Relaxed structures: Sr2GaNbO6

In Sr2GaNbO6, every Sr atom was replaced by Ca or Ba. Each began in the structure of Sr2GaNbO6, and the atoms and the lattice relaxed within its symmetry.

Sr2GaNbO6 (I4/m), relaxed in HSE06 (VASP):
{"group": "I4/m", "cell": {"a": 5.559, "c": 7.914}, "sites": [["Ga", "2a", 0, 0, 0], ["Nb", "2b", 0, 0, 0.5], ["O", "4e", 0, 0, 0.2511], ["O", "8h", 0.223, 0.7248, 0.5], ["Sr", "4d", 0, 0.5, 0.25]]}

Ca2GaNbO6 (I4/m), unstable to distortion according to a learned potential, relaxed in PBEsol (VASP):
{"group": "I4/m", "cell": {"a": 5.414, "c": 7.829}, "sites": [["Ca", "4d", 0, 0.5, 0.25], ["Ga", "2a", 0, 0, 0], ["Nb", "2b", 0, 0, 0.5], ["O", "4e", 0, 0, 0.2491], ["O", "8h", 0.1869, 0.6873, 0.5]]}

Ca2GaNbO6 (I4/m), unstable to distortion according to a learned potential, relaxed in r2SCAN (VASP):
{"group": "I4/m", "cell": {"a": 5.431, "c": 7.856}, "sites": [["Ca", "4d", 0, 0.5, 0.25], ["Ga", "2a", 0, 0, 0], ["Nb", "2b", 0, 0, 0.5], ["O", "4e", 0, 0, 0.2492], ["O", "8h", 0.1895, 0.3104, 0]]}

Ca2GaNbO6 (I4/m), held on the lattice of Sr2GaNbO6, relaxed in HSE06 (VASP):
{"group": "I4/m", "cell": {"a": 5.559, "c": 7.915}, "sites": [["Ca", "4d", 0, 0.5, 0.25], ["Ga", "2a", 0, 0, 0], ["Nb", "2b", 0, 0, 0.5], ["O", "4e", 0, 0, 0.2502], ["O", "8h", 0.192, 0.6973, 0.5]]}

Ca2GaNbO6 (I4/m), held on the lattice of Sr2GaNbO6, relaxed in PBEsol (VASP):
{"group": "I4/m", "cell": {"a": 5.544, "c": 7.924}, "sites": [["Ca", "4d", 0, 0.5, 0.25], ["Ga", "2a", 0, 0, 0], ["Nb", "2b", 0, 0, 0.5], ["O", "4e", 0, 0, 0.2497], ["O", "8h", 0.189, 0.6928, 0.5]]}

Ca2GaNbO6 (I4/m), held on the lattice of Sr2GaNbO6, relaxed in r2SCAN (VASP):
{"group": "I4/m", "cell": {"a": 5.57, "c": 7.938}, "sites": [["Ca", "4d", 0, 0.5, 0.25], ["Ga", "2a", 0, 0, 0], ["Nb", "2b", 0, 0, 0.5], ["O", "4e", 0, 0, 0.2495], ["O", "8h", 0.192, 0.6954, 0.5]]}
